Relaxed point defects in Ba3Bi2P4O16 (C2/c)

Each is one defect in a periodic cell, named by the atoms that it adds and removes. Nearby atoms may have rearranged, and its site needn't be the most stable one. Unless it was free, the lattice is the bulk crystal's, which may come from another functional.

O in place of one Ba atom (Ba11Bi8O65P16, charge +1, atomic moments summing to 0.9 μB), loosely relaxed in r2SCAN:
100
Lattice="-10.2367 -4.4006 -0.0206 -7.2322 4.4006 -8.2308 3.0045 -8.8011 -8.2103" pbc="T T T"
O -13.113 -8.01 -16.132
O -10.802 -7.017 -15.937
O -6.778 -6.154 -14.842
Ba -9.348 -4.96 -14.596
Ba -5.143 -3.889 -14.544
O -3.097 -6.003 -14.01
O -12.136 -5.391 -13.667
O -8.853 -7.529 -13.454
O -14.408 -6.268 -12.935
O -9.433 -2.575 -12.882
O -12.213 -7.637 -12.7
O -7.156 -3.67 -12.737
P -12.923 -6.184 -12.639
P -3.494 -6.075 -12.531
O -7.361 -1.173 -12.27
O -4.677 -5.236 -12.218
P -8.069 -2.584 -12.211
O -3.476 -7.509 -12.055
P -8.807 -7.06 -11.938
O -9.391 -5.681 -11.841
O -2.146 -5.392 -11.752
O -7.3 -7.154 -11.598
O -2.333 -4.063 -11.405
O -12.787 -5.648 -11.213
O -9.589 -8.108 -11.123
Bi -4.644 -0.596 -10.782
Bi -4.601 -9.33 -10.712
O -8.261 -2.761 -10.658
Ba -10.878 -3.793 -10.542
Ba -0.594 -8.315 -10.367
Ba -6.366 -4.867 -10.247
Bi -8.403 -9.321 -9.776
O -4.694 -2.64 -9.797
Bi -8.308 -0.538 -9.758
O -13.564 -3.764 -9.49
O -3.309 -8.238 -9.294
O -0.142 -5.667 -9.294
O -10.37 -1.246 -9.339
O -5.615 1.562 -8.974
O -5.633 -7.301 -8.926
O -10.698 -5.988 -8.777
O -13.789 -1.328 -8.798
O -3.615 -5.759 -8.705
P -14.351 -2.715 -8.666
P -4.128 -7.141 -8.54
O -8.5 -5.14 -8.507
P -4.92 -11.35 -8.395
O -5.556 -9.917 -8.366
P -4.914 -2.486 -8.264
O -5.7 -1.112 -8.214
O -8.799 1.102 -8.246
P -9.555 2.465 -8.181
O -8.801 -7.641 -8.144
P -9.413 -6.246 -7.974
P -0.129 -6.069 -7.787
O -5.796 -3.621 -7.767
P -10.291 -1.7 -7.835
O -0.613 -7.495 -7.658
O -10.874 -3.075 -7.707
O -3.616 -2.398 -7.492
O -8.797 -1.59 -7.485
O -8.889 -10.291 -7.354
O -14.274 -3.159 -7.155
O -4.126 -7.594 -7.02
O -11.069 -0.638 -6.996
O -0.955 -5.068 -6.94
Bi -6.189 -8.309 -6.789
Bi -6.073 0.486 -6.728
O -9.69 -6.082 -6.47
Ba -12.285 -4.903 -6.305
Ba -7.914 -3.808 -6.059
Ba -13.713 -0.549 -6.143
Ba -3.636 -4.898 -6.042
O -6.28 -6.153 -5.865
Bi -9.813 0.547 -5.59
Bi 0.386 -3.991 -5.546
O -4.76 -0.648 -5.307
O -1.63 -3.142 -5.197
O -7.111 -1.381 -4.916
O -5.232 -3.091 -4.67
O -12.435 -2.517 -4.688
O -10.148 -3.581 -4.518
P -5.638 -1.65 -4.514
O -7.066 -7.83 -4.268
P -6.47 -6.376 -4.315
O -10.39 -1.089 -4.053
P -11.076 -2.498 -3.999
O -7.441 -5.342 -3.777
P -1.604 -2.729 -3.682
O -5.113 -6.286 -3.635
O -2.114 -1.321 -3.544
O -0.125 -2.908 -3.268
O -5.577 -1.274 -2.99
O -2.439 -3.781 -2.903
O -11.293 -2.694 -2.455
Ba -9.521 -4.937 -2.108
Ba -5.115 -3.903 -1.949
O -7.696 -2.702 -1.751
O -3.674 -1.938 -0.638
O -1.457 -0.794 -0.465

O in place of one Bi atom (Ba12Bi7O65P16, charge -1), loosely relaxed in r2SCAN:
100
Lattice="-10.2367 -4.4006 -0.0206 -7.2322 4.4006 -8.2308 3.0045 -8.8011 -8.2103" pbc="T T T"
O -13.087 -8.01 -16.095
O -10.766 -7.018 -15.897
O -6.699 -6.117 -14.731
Ba -9.291 -4.924 -14.634
Ba -4.894 -3.859 -14.343
Ba -10.873 -9.356 -14.154
O -3.162 -6.141 -13.983
O -11.884 -5.016 -13.583
O -8.856 -7.538 -13.489
O -14.172 -5.776 -13.487
O -12.41 -7.502 -13.021
O -9.472 -2.637 -12.911
P -12.806 -6.052 -12.788
O -7.117 -3.536 -12.777
P -3.398 -6.281 -12.444
O -4.059 -7.704 -12.333
P -8.119 -2.546 -12.225
O -7.567 -1.074 -12.23
O -14.114 -3.293 -12.079
P -8.803 -7.112 -11.978
O -4.358 -5.206 -11.965
O -9.284 -5.695 -11.843
O -2.055 -6.218 -11.734
O -7.339 -7.313 -11.551
O -12.714 -5.709 -11.325
O -9.676 -8.136 -11.192
O -14.862 -3.533 -10.907
Bi -4.604 -9.248 -10.774
O -8.305 -2.758 -10.678
Ba -0.609 -8.223 -10.481
Ba -10.883 -3.943 -10.533
Ba -6.492 -4.913 -10.29
Ba -2.265 -3.725 -10.13
Bi -8.361 -9.275 -9.796
O -4.875 -2.867 -9.797
Bi -8.204 -0.565 -9.812
O -13.932 -3.657 -9.721
O -3.201 -8.213 -9.405
O -10.267 -1.282 -9.354
O -0.168 -5.571 -9.32
O -5.466 -7.269 -9.249
O -10.884 -6.249 -8.77
O -3.462 -5.739 -8.768
O -14.02 -1.273 -8.774
O -5.887 1.67 -8.762
P -4.048 -7.116 -8.672
O -8.628 -5.15 -8.553
P -14.617 -2.636 -8.629
P -4.883 -11.367 -8.365
O -5.523 -9.926 -8.288
O -8.797 -7.667 -8.27
P -5.008 -2.612 -8.303
O -8.864 1.075 -8.159
P -9.52 -6.296 -8.099
O -5.856 -1.294 -8.101
P -9.479 2.516 -8.067
P -10.391 -1.72 -7.858
P -0.071 -6.066 -7.829
O -11.048 -3.074 -7.81
O -0.636 -7.456 -7.738
O -5.784 -3.78 -7.654
O -3.626 -2.5 -7.642
O -8.808 -10.371 -7.513
O -14.283 -3.301 -7.276
O -8.977 -1.645 -7.266
O -4.102 -7.525 -7.168
O -11.234 -0.615 -7.133
O -0.845 -5.052 -6.936
Bi -6.088 -8.49 -6.695
Bi -6.166 0.358 -6.663
O -9.717 -6.196 -6.538
Ba -12.331 -5.004 -6.391
Ba -3.616 -4.915 -6.06
Ba -7.964 -3.921 -6.147
Bi -9.83 0.447 -5.729
O -6.145 -6.226 -5.579
Bi 0.421 -3.938 -5.481
O -4.729 -0.676 -5.269
O -1.637 -3.162 -5.182
O -7.022 -1.593 -4.959
O -12.43 -2.619 -4.75
O -10.139 -3.658 -4.534
O -5.006 -3.125 -4.545
P -5.563 -1.73 -4.479
O -10.413 -1.152 -4.177
P -6.308 -6.131 -4.063
P -11.075 -2.559 -4.059
O -7.369 -5.158 -3.652
P -1.586 -2.686 -3.681
O -2.134 -1.294 -3.575
O -5.004 -6.051 -3.326
O -0.081 -2.801 -3.344
O -5.573 -1.271 -2.979
O -2.356 -3.71 -2.814
O -11.295 -2.703 -2.508
Ba -9.527 -4.862 -2.052
Ba -5.033 -3.781 -1.699
O -7.681 -2.719 -1.694
O -3.605 -1.794 -0.525
O -1.307 -0.804 -0.329

O in place of one Bi atom (Ba12Bi7O65P16, charge -3), loosely relaxed in r2SCAN:
100
Lattice="-10.2367 -4.4006 -0.0206 -7.2322 4.4006 -8.2308 3.0045 -8.8011 -8.2103" pbc="T T T"
O -13.208 -7.92 -16.164
O -10.863 -6.978 -15.923
O -6.773 -6.117 -14.795
Ba -9.39 -4.924 -14.672
Ba -4.946 -3.867 -14.384
Ba -10.893 -9.341 -14.156
O -3.269 -6.07 -14.01
O -14.213 -5.844 -13.617
O -11.94 -5.003 -13.642
O -8.888 -7.548 -13.492
O -12.408 -7.512 -13.119
O -9.467 -2.624 -12.955
P -12.856 -6.073 -12.898
O -7.131 -3.546 -12.742
P -3.449 -6.242 -12.47
O -4.111 -7.658 -12.341
P -8.149 -2.555 -12.212
O -7.572 -1.093 -12.177
P -8.815 -7.1 -11.981
O -9.328 -5.695 -11.86
O -4.379 -5.16 -11.946
O -2.079 -6.201 -11.802
O -7.317 -7.247 -11.638
O -12.803 -5.752 -11.435
O -9.631 -8.125 -11.156
Bi -4.648 -9.207 -10.722
O -8.385 -2.782 -10.673
Ba -0.633 -8.209 -10.513
Ba -11.057 -4.005 -10.495
Ba -6.511 -4.879 -10.282
Ba -2.289 -3.658 -10.133
O -4.872 -2.837 -9.815
Bi -8.263 -0.589 -9.805
Bi -8.35 -9.339 -9.705
O -3.194 -8.2 -9.389
O -13.408 -3.311 -9.416
O -10.365 -1.285 -9.357
O -5.428 -7.199 -9.311
O -0.215 -5.539 -9.314
O -13.186 -4.687 -8.929
O -5.718 1.481 -8.92
O -3.411 -5.717 -8.777
P -4.035 -7.078 -8.672
O -10.794 -6.43 -8.741
O -14.179 -1.119 -8.734
P -14.513 -2.581 -8.573
O -8.588 -5.236 -8.54
P -4.971 -11.295 -8.411
O -5.576 -9.848 -8.373
P -5.005 -2.63 -8.312
O -8.864 1.115 -8.225
O -8.676 -7.733 -8.123
O -5.806 -1.3 -8.053
P -9.545 2.516 -8.137
P -9.455 -6.376 -8.039
O -0.687 -7.46 -7.758
P -0.1 -6.076 -7.833
P -10.327 -1.701 -7.849
O -5.85 -3.781 -7.735
O -10.824 -3.104 -7.677
O -8.803 -10.468 -7.634
O -3.634 -2.633 -7.621
O -8.858 -1.523 -7.417
O -4.117 -7.474 -7.175
O -14.364 -3.069 -7.098
O -11.182 -0.647 -7.072
O -0.772 -5.08 -6.874
Bi -6.155 0.397 -6.724
Bi -6.203 -8.294 -6.569
O -9.685 -6.201 -6.491
Ba -12.371 -4.994 -6.48
Ba -7.998 -3.875 -6.186
Ba -3.629 -4.921 -6.039
O -6.146 -5.95 -5.836
Bi -9.833 0.506 -5.678
Bi 0.507 -3.891 -5.344
O -4.757 -0.62 -5.273
O -1.634 -3.138 -5.183
O -7.044 -1.558 -4.994
O -12.412 -2.577 -4.722
O -5.018 -3.068 -4.567
O -10.132 -3.652 -4.488
P -5.596 -1.68 -4.496
O -7.16 -7.643 -4.448
P -6.473 -6.252 -4.329
O -10.366 -1.146 -4.147
P -11.058 -2.542 -4.033
O -7.429 -5.191 -3.79
P -1.646 -2.693 -3.685
O -5.164 -6.25 -3.546
O -2.187 -1.305 -3.54
O -0.141 -2.817 -3.302
O -5.611 -1.237 -2.994
O -2.422 -3.747 -2.856
O -11.295 -2.696 -2.481
Ba -9.48 -4.907 -2.059
Ba -5.163 -3.888 -1.865
O -7.726 -2.696 -1.74
O -3.671 -1.844 -0.595
O -1.395 -0.775 -0.39

O in place of one Bi atom (Ba12Bi7O65P16, charge -2, atomic moments summing to 0.9 μB), loosely relaxed in r2SCAN:
100
Lattice="-10.2367 -4.4006 -0.0206 -7.2322 4.4006 -8.2308 3.0045 -8.8011 -8.2103" pbc="T T T"
O -13.128 -7.996 -16.136
O -10.803 -7.029 -15.942
O -6.775 -6.108 -14.787
Ba -9.371 -4.93 -14.681
Ba -4.933 -3.873 -14.389
O -3.234 -6.119 -13.996
O -14.163 -5.862 -13.594
O -11.909 -4.967 -13.581
O -8.89 -7.562 -13.491
O -12.328 -7.489 -13.064
P -12.816 -6.062 -12.852
O -9.469 -2.623 -12.901
O -7.109 -3.514 -12.763
P -3.429 -6.26 -12.453
O -4.081 -7.686 -12.319
P -8.119 -2.534 -12.206
O -7.571 -1.063 -12.184
P -8.792 -7.102 -11.985
O -4.373 -5.176 -11.962
O -9.289 -5.689 -11.877
O -2.071 -6.198 -11.769
O -7.298 -7.256 -11.641
O -12.787 -5.73 -11.386
O -9.619 -8.108 -11.143
Bi -4.667 -9.199 -10.668
O -8.321 -2.77 -10.663
Ba -10.927 -3.945 -10.642
Ba -0.635 -8.21 -10.486
Ba -6.48 -4.874 -10.286
Ba -2.248 -3.685 -10.145
O -4.86 -2.809 -9.806
Bi -8.24 -0.557 -9.804
Bi -8.36 -9.314 -9.698
O -13.877 -3.713 -9.616
O -3.191 -8.201 -9.37
O -10.339 -1.275 -9.397
O -5.428 -7.224 -9.298
O -0.202 -5.545 -9.309
O -13.099 -4.593 -8.97
O -5.898 1.627 -8.904
O -10.818 -6.332 -8.772
O -3.434 -5.707 -8.781
O -14.031 -1.32 -8.809
P -4.034 -7.078 -8.655
P -14.681 -2.645 -8.578
O -8.572 -5.21 -8.548
P -4.929 -11.337 -8.398
O -5.533 -9.893 -8.321
P -4.99 -2.568 -8.309
O -8.735 -7.706 -8.154
O -8.899 1.099 -8.204
P -9.479 -6.329 -8.065
O -5.792 -1.225 -8.093
P -9.547 2.52 -8.127
P -10.366 -1.706 -7.893
P -0.098 -6.07 -7.82
O -10.945 -3.088 -7.782
O -0.677 -7.458 -7.749
O -5.793 -3.716 -7.678
O -8.804 -10.444 -7.601
O -3.608 -2.497 -7.637
O -8.911 -1.58 -7.405
O -4.107 -7.465 -7.16
O -14.43 -3.196 -7.167
O -11.211 -0.636 -7.124
O -0.794 -5.071 -6.882
Bi -6.24 0.319 -6.582
Bi -6.183 -8.311 -6.538
O -9.706 -6.169 -6.513
Ba -12.325 -4.955 -6.361
Ba -7.977 -3.896 -6.188
Ba -3.603 -4.893 -6.061
Ba -13.902 -0.546 -5.982
O -6.091 -5.974 -5.78
Bi -9.855 0.494 -5.718
Bi -9.731 -8.268 -5.389
O -1.64 -3.113 -5.182
O -4.731 -0.612 -5.222
O -6.986 -1.573 -5.051
O -12.442 -2.55 -4.752
O -10.18 -3.642 -4.553
O -7.226 -7.648 -4.464
O -4.969 -3.074 -4.529
P -5.566 -1.698 -4.464
P -6.508 -6.275 -4.296
O -10.376 -1.139 -4.184
P -11.083 -2.52 -4.066
O -7.463 -5.193 -3.801
P -1.626 -2.675 -3.683
O -2.149 -1.276 -3.537
O -5.253 -6.327 -3.431
O -0.118 -2.806 -3.32
O -5.639 -1.258 -2.971
O -2.401 -3.713 -2.84
O -11.308 -2.68 -2.517
Ba -9.536 -4.854 -2.106
Ba -5.132 -3.876 -1.834
O -7.725 -2.716 -1.734
O -3.67 -1.822 -0.59
O -1.383 -0.786 -0.383

O in place of one P atom (Ba12Bi8O65P15, charge +1), loosely relaxed in r2SCAN:
100
Lattice="-10.2367 -4.4006 -0.0206 -7.2322 4.4006 -8.2308 3.0045 -8.8011 -8.2103" pbc="T T T"
O -13.136 -8.008 -16.124
O -10.814 -7.036 -15.939
O -6.771 -6.133 -14.809
Ba -9.359 -4.99 -14.622
Ba -5.013 -3.919 -14.417
O -3.169 -6.107 -13.984
O -12.017 -5.095 -13.635
O -8.892 -7.574 -13.424
O -14.283 -6.067 -13.185
O -12.211 -7.535 -12.905
O -9.365 -2.664 -12.897
P -12.787 -6.153 -12.8
O -7.038 -3.627 -12.687
O -4.025 -7.681 -12.373
P -3.381 -6.242 -12.412
O -7.395 -1.138 -12.281
P -8.019 -2.582 -12.191
P -8.816 -7.094 -11.918
O -4.336 -5.175 -11.943
O -9.384 -5.71 -11.828
O -2.033 -6.202 -11.731
O -7.312 -7.195 -11.589
O -12.749 -5.698 -11.301
O -9.597 -8.129 -11.064
Bi -4.66 -0.751 -10.916
Bi -4.674 -9.297 -10.696
O -8.249 -2.757 -10.652
Ba -10.841 -3.87 -10.495
Ba -0.613 -8.267 -10.428
Ba -6.431 -4.859 -10.261
Ba -2.104 -3.842 -10.075
O -4.716 -2.668 -9.981
Bi -8.386 -0.467 -9.824
Bi -8.332 -9.321 -9.674
O -3.275 -8.175 -9.393
O -13.567 -3.891 -9.426
O -10.47 -1.259 -9.355
O -0.141 -5.651 -9.285
O -5.559 -7.234 -9.081
O -5.661 1.444 -9.112
O -14.005 -1.398 -8.867
O -6.003 0.013 -8.888
O -10.868 -6.227 -8.766
O -3.527 -5.713 -8.724
P -4.098 -7.095 -8.611
O -8.556 -5.203 -8.557
P -14.334 -2.836 -8.646
P -4.941 -11.347 -8.384
O -5.557 -9.905 -8.325
O -8.824 1.144 -8.255
P -9.555 2.521 -8.153
O -8.861 -7.696 -8.112
P -9.519 -6.27 -8.067
O -4.804 -2.57 -8.028
P -10.339 -1.683 -7.858
P -0.106 -6.098 -7.775
O -0.657 -7.489 -7.656
O -5.561 -3.607 -7.673
O -10.867 -3.083 -7.693
O -3.546 -2.702 -7.604
O -8.841 -1.545 -7.513
O -8.849 -10.371 -7.422
O -14.407 -3.205 -7.152
O -4.096 -7.536 -7.105
O -0.907 -5.045 -6.96
O -11.142 -0.641 -7.02
Bi -6.151 -8.262 -6.662
O -9.751 -6.085 -6.519
Bi -6.286 0.525 -6.443
Ba -12.289 -4.85 -6.316
Ba -8.054 -3.868 -6.148
Ba -13.839 -0.555 -6.046
O -6.183 -6.023 -5.874
Ba -3.554 -5.07 -5.806
Bi 0.396 -3.867 -5.587
Bi -9.862 0.519 -5.608
O -4.801 -0.668 -5.333
O -1.65 -3.091 -5.248
O -7.097 -1.509 -5.034
O -5.13 -3.113 -4.653
O -12.394 -2.51 -4.728
O -10.145 -3.607 -4.497
P -5.652 -1.713 -4.53
O -7.048 -7.719 -4.372
P -6.445 -6.278 -4.334
O -10.338 -1.105 -4.069
P -11.057 -2.491 -4.005
O -7.434 -5.252 -3.811
P -1.684 -2.679 -3.727
O -5.11 -6.23 -3.6
O -2.186 -1.267 -3.613
O -0.226 -2.863 -3.245
O -2.556 -3.728 -2.993
O -5.648 -1.268 -3.029
O -11.298 -2.676 -2.463
Ba -9.54 -4.888 -2.116
Ba -5.172 -3.878 -1.886
O -7.737 -2.71 -1.733
O -3.677 -1.864 -0.611
O -1.424 -0.751 -0.406

O in place of one P atom (Ba12Bi8O65P15, charge +3), loosely relaxed in r2SCAN:
100
Lattice="-10.2367 -4.4006 -0.0206 -7.2322 4.4006 -8.2308 3.0045 -8.8011 -8.2103" pbc="T T T"
O -13.107 -8.027 -16.146
O -10.786 -7.044 -15.995
O -6.769 -6.089 -14.77
Ba -9.348 -5.01 -14.662
Ba -4.989 -3.905 -14.421
O -12.039 -5.131 -13.743
O -8.903 -7.561 -13.427
O -14.293 -6.033 -13.103
O -12.249 -7.554 -12.944
P -12.743 -6.146 -12.83
O -8.993 -2.199 -12.803
O -6.904 -3.617 -12.604
O -3.952 -7.746 -12.473
P -3.349 -6.273 -12.462
P -7.698 -2.456 -12.06
O -6.803 -1.113 -12.087
O -4.351 -5.26 -11.988
P -8.837 -7.062 -11.93
O -9.4 -5.672 -11.869
O -2.015 -6.21 -11.764
O -7.339 -7.173 -11.577
O -12.657 -5.65 -11.346
O -9.633 -8.086 -11.071
Bi -4.601 -0.783 -11.048
Bi -4.671 -9.39 -10.78
O -8.033 -2.67 -10.554
Ba -0.639 -8.256 -10.38
Ba -10.729 -3.896 -10.383
Ba -6.397 -4.89 -10.257
Ba -2.094 -3.857 -10.119
O -4.716 -2.58 -10.139
Bi -8.428 -0.404 -9.773
Bi -8.38 -9.309 -9.71
O -3.36 -8.092 -9.477
O -13.538 -3.957 -9.512
O -5.92 0.113 -9.45
O -0.166 -5.627 -9.272
O -10.45 -1.282 -9.325
O -5.547 1.503 -9.312
O -5.671 -7.249 -8.957
O -10.864 -6.239 -8.778
O -3.693 -5.647 -8.769
O -13.837 -1.471 -8.796
P -14.261 -2.893 -8.698
P -4.16 -7.068 -8.629
O -8.567 -5.175 -8.557
P -4.915 -11.379 -8.429
O -5.531 -9.929 -8.41
O -8.808 1.186 -8.204
O -8.843 -7.672 -8.089
P -9.519 -6.257 -8.073
P -9.567 2.554 -8.112
O -4.805 -2.531 -7.854
P -0.129 -6.067 -7.755
P -10.315 -1.681 -7.818
O -0.701 -7.451 -7.638
O -5.575 -3.54 -7.576
O -10.829 -3.086 -7.637
O -3.565 -2.705 -7.506
O -8.818 -1.523 -7.475
O -8.875 -10.348 -7.393
O -4.211 1.054 -7.221
O -4.096 -7.523 -7.123
O -0.939 -4.998 -6.968
O -11.127 -0.629 -7.006
Bi -6.168 -8.336 -6.873
O -9.774 -6.056 -6.523
Bi -6.3 0.5 -6.42
Ba -12.276 -4.81 -6.252
Ba -8.088 -3.893 -6.088
Ba -13.816 -0.562 -6.072
O -6.131 2.655 -5.828
O -6.392 -6.299 -5.718
Ba -3.56 -5.139 -5.732
Bi -9.868 -8.186 -5.64
Bi -9.869 0.55 -5.598
O -4.827 -0.733 -5.358
O -1.72 -3.096 -5.242
O -7.121 -1.551 -4.958
O -5.159 -3.174 -4.674
O -12.398 -2.473 -4.747
O -10.172 -3.598 -4.481
P -5.652 -1.764 -4.516
P -6.568 -6.422 -4.168
O -7.439 -7.8 -4.071
O -10.331 -1.09 -4.051
P -11.076 -2.465 -4.004
O -7.432 -5.286 -3.677
P -1.757 -2.673 -3.724
O -2.289 -1.272 -3.608
O -5.214 -6.532 -3.511
O -0.299 -2.829 -3.252
O -2.605 -3.745 -2.984
O -5.614 -1.316 -3.017
O -11.341 -2.646 -2.466
Ba -9.63 -4.869 -2.114
Ba -5.155 -3.898 -1.828
O -7.728 -2.751 -1.78
O -3.695 -1.869 -0.556
O -1.462 -0.711 -0.391

O in place of one P atom (Ba12Bi8O65P15, charge -1), loosely relaxed in r2SCAN:
100
Lattice="-10.2367 -4.4006 -0.0206 -7.2322 4.4006 -8.2308 3.0045 -8.8011 -8.2103" pbc="T T T"
O -13.039 -8.093 -16.128
O -10.806 -6.954 -15.883
O -6.757 -6.114 -14.793
Ba -9.344 -4.974 -14.605
Ba -4.945 -3.894 -14.408
O -3.211 -6.05 -14.004
O -11.93 -4.962 -13.464
O -8.861 -7.559 -13.413
O -14.166 -5.975 -13.407
O -12.156 -7.452 -12.872
O -9.371 -2.691 -12.852
P -12.777 -6.082 -12.756
O -7.035 -3.645 -12.688
P -3.414 -6.241 -12.465
O -4.18 -7.596 -12.34
O -7.4 -1.165 -12.259
P -8.012 -2.608 -12.169
P -8.802 -7.084 -11.909
O -4.274 -5.094 -11.942
O -2.055 -6.271 -11.777
O -9.375 -5.702 -11.806
O -7.297 -7.175 -11.575
O -12.865 -5.703 -11.257
O -9.576 -8.122 -11.054
Bi -4.613 -9.254 -10.846
O -8.216 -2.804 -10.627
Bi -4.835 -0.728 -10.604
Ba -10.919 -3.864 -10.524
Ba -0.616 -8.242 -10.427
Ba -6.371 -4.888 -10.243
Ba -2.107 -3.879 -10.133
O -4.617 -2.736 -9.947
Bi -8.32 -0.579 -9.734
Bi -8.307 -9.313 -9.633
O -13.662 -3.797 -9.472
O -3.25 -8.229 -9.383
O -0.145 -5.628 -9.272
O -10.554 -1.298 -9.349
O -5.532 -7.27 -9.136
O -15.779 -2.478 -8.942
O -10.866 -6.209 -8.762
O -6.22 -0.677 -8.807
O -3.503 -5.764 -8.746
O -13.505 -1.369 -8.707
P -4.09 -7.144 -8.624
O -8.537 -5.218 -8.552
P -14.282 -2.645 -8.633
P -4.927 -11.337 -8.349
O -5.66 -9.968 -8.197
O -8.767 1.17 -8.223
O -8.882 -7.701 -8.098
P -9.519 -6.267 -8.058
P -9.526 2.533 -8.133
O -4.727 -2.737 -7.983
P -10.375 -1.706 -7.867
P -0.099 -6.094 -7.768
O -0.651 -7.487 -7.664
O -5.47 -3.794 -7.641
O -10.856 -3.117 -7.649
O -3.458 -2.863 -7.573
O -8.843 -1.576 -7.61
O -8.83 -10.387 -7.452
O -14.319 -3.176 -7.152
O -4.101 -7.56 -7.114
O -11.09 -0.664 -6.962
Bi -6.233 0.595 -7.002
O -0.883 -5.069 -6.914
Bi -6.159 -8.358 -6.573
O -9.75 -6.07 -6.511
Ba -12.333 -4.86 -6.316
Ba -8.034 -3.862 -6.151
Ba -13.847 -0.53 -6.016
O -6.226 -6.012 -5.854
Ba -3.578 -5.104 -5.771
O -4.964 -0.783 -5.628
Bi -9.8 0.543 -5.585
Bi 0.398 -3.84 -5.512
O -1.667 -3.079 -5.269
O -7.266 -1.528 -4.904
O -5.286 -3.126 -4.728
O -12.399 -2.489 -4.701
P -5.747 -1.691 -4.657
O -10.139 -3.564 -4.508
O -7.132 -7.698 -4.343
P -6.493 -6.28 -4.324
P -11.054 -2.461 -3.996
O -10.345 -1.073 -4.046
O -7.451 -5.233 -3.773
P -1.722 -2.678 -3.738
O -5.143 -6.248 -3.606
O -2.174 -1.24 -3.631
O -0.244 -2.86 -3.29
O -5.568 -1.166 -3.179
O -2.619 -3.692 -3.039
O -11.291 -2.656 -2.453
Ba -9.559 -4.857 -2.125
Ba -5.142 -3.824 -1.941
O -7.702 -2.655 -1.692
O -3.644 -1.878 -0.599
O -1.417 -0.725 -0.39

O in place of one P atom (Ba12Bi8O65P15, charge -3), loosely relaxed in r2SCAN:
100
Lattice="-10.2367 -4.4006 -0.0206 -7.2322 4.4006 -8.2308 3.0045 -8.8011 -8.2103" pbc="T T T"
O -12.981 -8.165 -16.021
O -10.8 -6.961 -15.742
O -6.814 -6.06 -14.751
Ba -9.498 -4.849 -14.528
Ba -4.796 -3.711 -14.242
O -3.208 -6.112 -14.046
O -8.933 -7.57 -13.437
O -15.015 -5.365 -13.275
O -11.728 -4.151 -13.223
O -9.33 -2.512 -12.899
O -12.708 -7.84 -12.744
O -12.399 -6.448 -12.695
O -7.013 -3.481 -12.67
O -4.107 -7.771 -12.506
P -3.471 -6.333 -12.519
P -8.014 -2.468 -12.152
O -7.415 -1.017 -12.143
O -4.474 -5.319 -12.022
P -8.781 -7.11 -11.941
O -2.138 -6.3 -11.789
O -9.238 -5.686 -11.796
O -7.268 -7.27 -11.678
O -12.817 -5.899 -11.36
Bi -14.83 -5.038 -11.17
O -9.57 -8.106 -11.057
Bi -4.65 -9.261 -10.864
Ba -10.972 -3.835 -10.717
O -8.274 -2.694 -10.625
Ba -6.492 -4.951 -10.318
Ba -2.143 -3.853 -10.09
O -4.803 -2.771 -9.933
Bi -8.315 -0.449 -9.75
Bi -8.308 -9.344 -9.598
O -3.232 -8.24 -9.517
O -5.514 -7.384 -9.464
O -13.478 -3.806 -9.467
O -10.371 -1.231 -9.354
O -0.194 -5.649 -9.348
O -3.634 -5.734 -8.997
O -5.582 1.526 -9.002
P -4.132 -7.148 -8.82
O -10.9 -6.236 -8.775
O -13.796 -1.353 -8.801
P -14.307 -2.773 -8.701
O -8.526 -5.353 -8.631
P -4.966 -2.601 -8.388
P -4.946 -11.323 -8.169
O -5.69 -1.234 -8.208
O -8.836 1.194 -8.164
O -8.995 -7.796 -8.08
P -9.552 -6.319 -8.074
P -9.525 2.609 -8.079
O -5.732 -10.035 -7.851
P -0.131 -6.198 -7.873
O -5.844 -3.733 -7.866
P -10.351 -1.675 -7.851
O -0.746 -7.562 -7.808
O -10.863 -3.078 -7.707
O -3.586 -2.616 -7.737
O -8.841 -10.56 -7.642
O -8.877 -1.513 -7.424
O -4.15 -7.455 -7.326
O -14.275 -3.184 -7.167
O -11.197 -0.624 -7.07
O -0.825 -5.201 -6.919
Bi -6.101 0.466 -6.787
O -9.742 -6.048 -6.55
Ba -12.33 -5.015 -6.456
Bi -6.081 -8.359 -6.179
Ba -8.023 -3.895 -6.237
Ba -3.649 -5.017 -6.039
Ba -13.897 -0.578 -6.007
Bi -9.851 0.553 -5.678
Bi -9.706 -8.38 -5.576
O -6.22 -5.896 -5.646
O -4.746 -0.619 -5.35
O -1.688 -3.186 -5.202
O -7.009 -1.628 -5.091
O -4.931 -3.077 -4.682
O -12.387 -2.554 -4.695
P -5.559 -1.719 -4.598
O -10.121 -3.656 -4.475
O -10.31 -1.149 -4.159
P -6.424 -5.998 -4.107
P -11.025 -2.526 -4.015
O -7.154 -7.368 -3.927
P -1.633 -2.692 -3.734
O -7.321 -4.856 -3.641
O -2.188 -1.294 -3.638
O -5.073 -5.961 -3.41
O -0.157 -2.782 -3.288
O -5.609 -1.294 -3.088
O -2.436 -3.704 -2.853
O -11.248 -2.663 -2.458
Ba -3.628 0.528 -2.338
Ba -9.452 -4.913 -2.014
Ba -5.13 -3.763 -1.793
O -7.757 -2.547 -1.517
O -3.607 -1.768 -0.613
O -1.339 -0.697 -0.287
